Relaxed point defects in Mg2CdSeS2 (Cmc21)

Each is one defect in a periodic cell, named by the atoms that it adds and removes. Nearby atoms may have rearranged, and its site needn't be the most stable one. Unless it was free, the lattice is the bulk crystal's, which may come from another functional.

P in place of one S atom (Cd8Mg16PS15Se8, charge +1), relaxed in r2SCAN+rVV10:
48
Lattice="0 -7.112 6.6439 0 -7.112 -6.6439 12.3793 0 0" pbc="T T T"
Cd 12.167 -4.807 -4.425
S 9.967 -6.031 -4.343
S 8.292 -9.525 -4.231
Se 0.035 -9.378 -4.249
S 3.924 -9.32 -4.074
Se 5.959 -5.77 -4.029
Mg 10.227 -8.279 -3.456
Cd 6.192 -8.316 -3.415
Mg 8.19 -4.674 -3.381
Mg 2.004 -8.187 -3.007
P 1.55 -5.666 -2.953
Mg 3.893 -4.617 -2.928
S 10.244 -8.289 -1.008
Se 0.381 -5.039 -0.987
S 8.472 -4.699 -0.951
S 10.263 -1.228 -0.956
S 4.123 -11.802 -0.925
S 8.313 -11.813 -0.942
S 2.203 -1.237 -0.948
Se 6.219 -8.396 -0.77
Se 12.317 -11.936 -0.704
Se 6.234 -1.266 -0.732
S 2.247 -8.349 -0.579
S 4.206 -4.657 -0.511
Cd 0.058 -2.382 -0.313
Mg 10.356 -6.023 -0.193
Mg 10.097 -13.193 -0.117
Mg 8.362 -9.544 -0.053
Cd 12.355 -9.287 -0.094
Cd 6.4 -5.875 -0.072
Cd 6.214 -12.96 -0.034
Mg 8.365 -2.454 -0.019
Mg 4.166 -9.631 0.111
Mg 4.092 -2.323 0.15
Mg 2.395 -6.064 0.274
S 10.229 -5.935 2.29
S 8.296 -9.518 2.389
S 4.095 -9.607 2.531
Se 12.273 -9.302 2.538
Se 6.212 -5.849 2.56
S 2.157 -5.947 2.775
Mg 2.152 -8.413 3.244
Cd 12.259 -4.746 3.163
Cd 6.19 -8.38 3.267
Mg 10.127 -8.2 3.25
Mg 8.34 -4.677 3.262
Mg 4.175 -4.516 3.277
Mg 2.143 -5.975 5.459

P in place of one S atom (Cd8Mg16PS15Se8, charge +3), loosely relaxed in r2SCAN+rVV10:
48
Lattice="0 -7.112 6.6439 0 -7.112 -6.6439 12.3793 0 0" pbc="T T T"
Cd 12.044 -5.563 -4.509
S 9.739 -6.281 -4.359
S 8.339 -9.677 -4.22
S 4.098 -9.452 -4.163
Se 5.905 -5.823 -4.077
Se 0.035 -9.258 -4.041
Cd 6.307 -8.358 -3.449
Mg 8.127 -4.731 -3.355
Mg 10.113 -8.406 -3.241
Mg 2.229 -8.704 -2.961
Mg 4.021 -4.457 -3.042
P 1.148 -4.361 -2.967
Mg 2.144 -13.001 -1.097
S 8.237 -11.799 -0.977
S 4.067 -11.66 -0.915
Se 0.179 -4.707 -0.908
S 8.399 -4.728 -0.945
S 10.29 -1.274 -0.924
Se 6.282 -8.38 -0.821
S 10.341 -8.329 -0.819
S 2.266 -1.134 -0.837
S 4.104 -4.68 -0.66
Se 6.295 -1.242 -0.743
Se 12.232 -12.046 -0.59
S 2.166 -8.184 -0.635
Mg 9.882 -13.274 -0.148
Cd 6.129 -12.923 -0.078
Mg 10.236 -6.023 -0.126
Cd 6.298 -5.875 -0.128
Cd 0.101 -2.123 -0.059
Mg 8.371 -9.568 -0.024
Cd 0.059 -9.463 -0.019
Mg 8.38 -2.495 0.002
Mg 4.176 -9.451 0.062
Mg 4.173 -2.353 0.065
Mg 2.248 -5.895 0.256
S 8.441 -9.616 2.402
S 10.347 -6.08 2.352
S 4.198 -9.475 2.472
Se 6.234 -5.933 2.496
Se 0.246 -9.531 2.754
S 2.136 -5.856 2.771
Mg 8.36 -4.824 3.243
Cd 12.238 -4.715 3.206
Cd 6.378 -8.416 3.27
Mg 10.257 -8.36 3.318
Mg 4.277 -4.602 3.301
Mg 2.386 -8.238 3.371

P in place of one S atom (Cd8Mg16PS15Se8, charge +2, atomic moments summing to 0.5 μB), relaxed in r2SCAN+rVV10:
48
Lattice="0 -7.112 6.6439 0 -7.112 -6.6439 12.3793 0 0" pbc="T T T"
S 9.871 -6.117 -4.367
Cd 12.019 -4.915 -4.398
S 8.291 -9.585 -4.231
Se 0.021 -9.352 -4.15
S 3.978 -9.335 -4.083
Se 5.957 -5.8 -4.046
Cd 6.243 -8.328 -3.395
Mg 10.163 -8.321 -3.39
Mg 8.166 -4.686 -3.369
Mg 2.073 -8.288 -3.054
Mg 4.012 -4.598 -2.893
P 1.468 -5.488 -2.795
S 10.265 -8.29 -0.956
S 10.271 -1.252 -0.965
S 4.121 -11.753 -0.907
S 8.311 -11.802 -0.949
Se 0.37 -4.951 -0.869
S 8.473 -4.701 -0.948
S 2.228 -1.224 -0.904
Se 6.234 -8.385 -0.76
Se 6.258 -1.245 -0.746
Se 12.325 -11.972 -0.642
S 2.226 -8.229 -0.644
S 4.231 -4.641 -0.493
Cd 0.064 -2.217 -0.179
Mg 10.058 -13.218 -0.15
Cd 6.21 -12.937 -0.057
Cd 0.006 -9.319 -0.099
Mg 10.312 -6.028 -0.143
Cd 6.421 -5.877 -0.05
Mg 8.364 -9.551 -0.037
Mg 8.363 -2.46 -0.015
Mg 4.147 -9.566 0.082
Mg 4.144 -2.305 0.147
Mg 2.428 -6.001 0.351
S 10.278 -5.981 2.328
S 8.318 -9.543 2.397
S 4.077 -9.618 2.512
Se 12.35 -9.423 2.545
Se 6.207 -5.88 2.571
S 2.16 -5.952 2.82
Mg 10.185 -8.274 3.242
Cd 12.268 -4.761 3.224
Mg 2.175 -8.412 3.297
Cd 6.204 -8.41 3.256
Mg 8.347 -4.735 3.264
Mg 4.204 -4.525 3.303
Mg 2.173 -5.962 5.494

P in place of one S atom (Cd16Mg32PS31Se16, charge -1), relaxed in r2SCAN+rVV10:
96
Lattice="0 -14.2241 0 -12.3793 -7.112 0 0 -7.112 -13.2878" pbc="T T T"
Mg -8.346 -23.79 -13.276
Mg -2.134 -20.206 -13.27
Mg -4.028 -16.655 -13.283
Mg -8.355 -16.647 -13.276
Mg -10.209 -13.106 -13.28
Mg -4.024 -9.543 -13.285
P -10.162 -13.125 -10.859
S -2.147 -13.105 -10.852
S -8.303 -23.732 -10.837
S -10.214 -20.23 -10.845
S -2.162 -20.194 -10.84
S -8.326 -16.702 -10.838
S -4.048 -16.645 -10.842
S -4.01 -9.535 -10.842
Se -6.17 -20.057 -10.742
Se -12.377 -16.545 -10.735
Se -0.02 -16.514 -10.726
Se -6.142 -12.933 -10.729
Cd -12.238 -26.281 -10.143
Cd -6.161 -22.618 -10.086
Cd -12.372 -19.097 -10.088
Cd -6.214 -15.498 -10.099
Mg -10.233 -22.515 -9.981
Mg -8.332 -18.955 -9.966
Mg -4.015 -18.92 -9.97
Mg -10.207 -15.365 -9.957
Mg -2.152 -15.378 -9.975
Mg -8.349 -11.812 -9.954
Mg -4.004 -11.81 -9.967
Mg -2.127 -8.239 -9.98
S -10.218 -22.49 -7.526
S -8.328 -18.94 -7.518
S -4.028 -18.928 -7.521
S -10.219 -15.408 -7.487
S -2.152 -15.373 -7.526
S -8.305 -11.803 -7.481
S -4.022 -11.816 -7.518
S -2.148 -8.261 -7.525
Se -12.376 -19.087 -7.42
Se -6.178 -15.523 -7.426
Se -6.171 -8.409 -7.42
Se -0.018 -4.853 -7.416
Cd -12.375 -23.642 -6.775
Cd -6.171 -20.071 -6.764
Cd -12.376 -16.515 -6.762
Cd -6.177 -12.96 -6.753
Mg -10.219 -20.216 -6.655
Mg -10.226 -13.095 -6.696
Mg -8.33 -16.66 -6.643
Mg -4.025 -16.654 -6.644
Mg -2.149 -13.105 -6.648
Mg -8.331 -9.534 -6.641
Mg -4.021 -9.542 -6.641
Mg -2.142 -5.983 -6.64
S -10.218 -20.208 -4.218
S -4.029 -16.654 -4.195
S -8.329 -16.646 -4.201
S -10.215 -13.098 -4.222
S -2.157 -13.104 -4.208
S -8.327 -9.537 -4.199
S -4.031 -9.542 -4.193
S -2.152 -5.988 -4.188
Se -12.377 -16.497 -4.105
Se -6.178 -12.953 -4.087
Se -6.174 -5.841 -4.108
Se -0.001 -2.277 -4.109
Cd -12.365 -11.959 -3.451
Cd -0.001 -11.955 -3.454
Cd -6.18 -15.516 -3.422
Cd -6.183 -8.399 -3.419
Mg -8.332 -18.928 -3.344
Mg -10.217 -15.369 -3.325
Mg -2.146 -15.372 -3.312
Mg -8.343 -11.818 -3.326
Mg -4.025 -11.819 -3.315
Mg -10.221 -8.264 -3.344
Mg -2.148 -8.262 -3.312
Mg -4.028 -4.705 -3.312
S -8.319 -18.925 -0.926
S -10.221 -15.381 -0.877
S -2.14 -15.376 -0.87
S -8.335 -11.82 -0.879
S -4.028 -11.822 -0.873
S -10.22 -8.284 -0.925
S -2.142 -8.268 -0.872
S -4.036 -4.71 -0.872
Se -6.185 -15.524 -0.768
Se -12.372 -11.961 -0.788
Se -0.004 -11.961 -0.817
Se -6.186 -8.405 -0.764
Cd -12.368 -16.535 -0.078
Cd -6.182 -12.958 -0.11
Cd -12.351 -9.388 -0.094
Cd -6.208 -5.835 -0.086
Mg -10.219 -13.103 -0.001
Mg -2.146 -5.989 -0.005

P in place of one S atom (Cd16Mg32PS31Se16, atomic moments summing to 0.5 μB), relaxed in r2SCAN+rVV10:
96
Lattice="0 -14.2241 0 -12.3793 -7.112 0 0 -7.112 -13.2878" pbc="T T T"
Mg -8.341 -23.781 -13.275
Mg -2.146 -20.193 -13.284
Mg -4.016 -9.534 -13.286
P -10.289 -13.127 -10.948
S -8.344 -23.832 -10.823
S -10.202 -20.204 -10.841
S -2.145 -20.171 -10.843
S -8.263 -16.695 -10.847
S -3.999 -16.641 -10.847
S -2.113 -13.044 -10.843
S -3.987 -9.529 -10.842
Se -6.161 -20.096 -10.74
Se -0.004 -16.469 -10.74
Se -12.279 -16.398 -10.747
Se -6.16 -12.954 -10.747
Cd -12.323 -26.165 -10.099
Cd -6.173 -22.663 -10.091
Cd -12.333 -18.996 -10.11
Cd -6.139 -15.52 -10.076
Mg -10.216 -22.491 -9.972
Mg -8.302 -18.959 -9.962
Mg -4.022 -18.917 -9.964
Mg -2.133 -15.33 -9.972
Mg -4.009 -11.799 -9.965
Mg -2.113 -8.217 -9.97
Mg -10.053 -15.41 -9.861
Mg -8.286 -11.869 -9.869
S -10.208 -22.481 -7.526
S -8.314 -18.924 -7.519
S -4.021 -18.922 -7.521
S -2.137 -15.359 -7.53
S -8.317 -11.832 -7.457
S -4.025 -11.809 -7.524
S -2.132 -8.251 -7.525
Se -12.358 -19.052 -7.447
Se -6.163 -15.518 -7.419
S -10.185 -15.384 -7.448
Se -12.376 -11.957 -7.412
Se -6.168 -8.412 -7.434
Cd -12.368 -23.625 -6.777
Cd -6.163 -20.073 -6.765
Mg -10.208 -20.199 -6.663
Cd -12.37 -16.498 -6.744
Mg -2.133 -13.085 -6.666
Cd -6.149 -12.966 -6.723
Mg -8.296 -16.664 -6.604
Mg -4.005 -16.647 -6.641
Mg -10.232 -13.089 -6.613
Mg -8.323 -9.531 -6.649
Mg -4.011 -9.534 -6.646
Mg -2.139 -5.975 -6.637
S -10.216 -20.194 -4.219
S -8.315 -16.641 -4.172
S -4.021 -16.644 -4.195
S -10.217 -13.085 -4.17
S -2.152 -13.092 -4.228
S -8.313 -9.537 -4.213
S -4.018 -9.531 -4.202
S -2.141 -5.974 -4.191
Se -12.365 -16.478 -4.098
Se -6.173 -12.95 -4.074
Se -6.169 -5.837 -4.109
Se 0.001 -2.273 -4.116
Cd -0.005 -11.941 -3.487
Cd -6.163 -15.512 -3.407
Cd -12.372 -11.941 -3.428
Cd -6.171 -8.396 -3.435
Mg -10.212 -8.264 -3.382
Mg -8.322 -18.927 -3.34
Mg -10.204 -15.364 -3.304
Mg -2.141 -15.358 -3.325
Mg -8.329 -11.804 -3.314
Mg -4.016 -11.806 -3.322
Mg -2.144 -8.247 -3.314
Mg -4.022 -4.695 -3.319
S -10.204 -8.293 -0.952
S -8.323 -18.925 -0.905
S -10.212 -15.37 -0.859
S -2.138 -15.361 -0.877
S -8.325 -11.807 -0.871
S -4.032 -11.81 -0.878
S -2.14 -8.243 -0.872
S -4.032 -4.697 -0.874
Se -12.367 -11.941 -0.764
Se -0.027 -11.937 -0.847
Se -6.172 -8.403 -0.779
Se -6.183 -15.521 -0.749
Mg -10.248 -5.997 -0.153
Cd -12.371 -16.509 -0.103
Cd -6.178 -12.948 -0.111
Cd -12.352 -9.369 -0.131
Cd -6.187 -5.841 -0.123
Mg -10.208 -13.087 0.001
Mg -8.331 -9.526 -0.006
Mg -4.016 -9.534 -0.002
Mg -2.143 -5.967 0.001
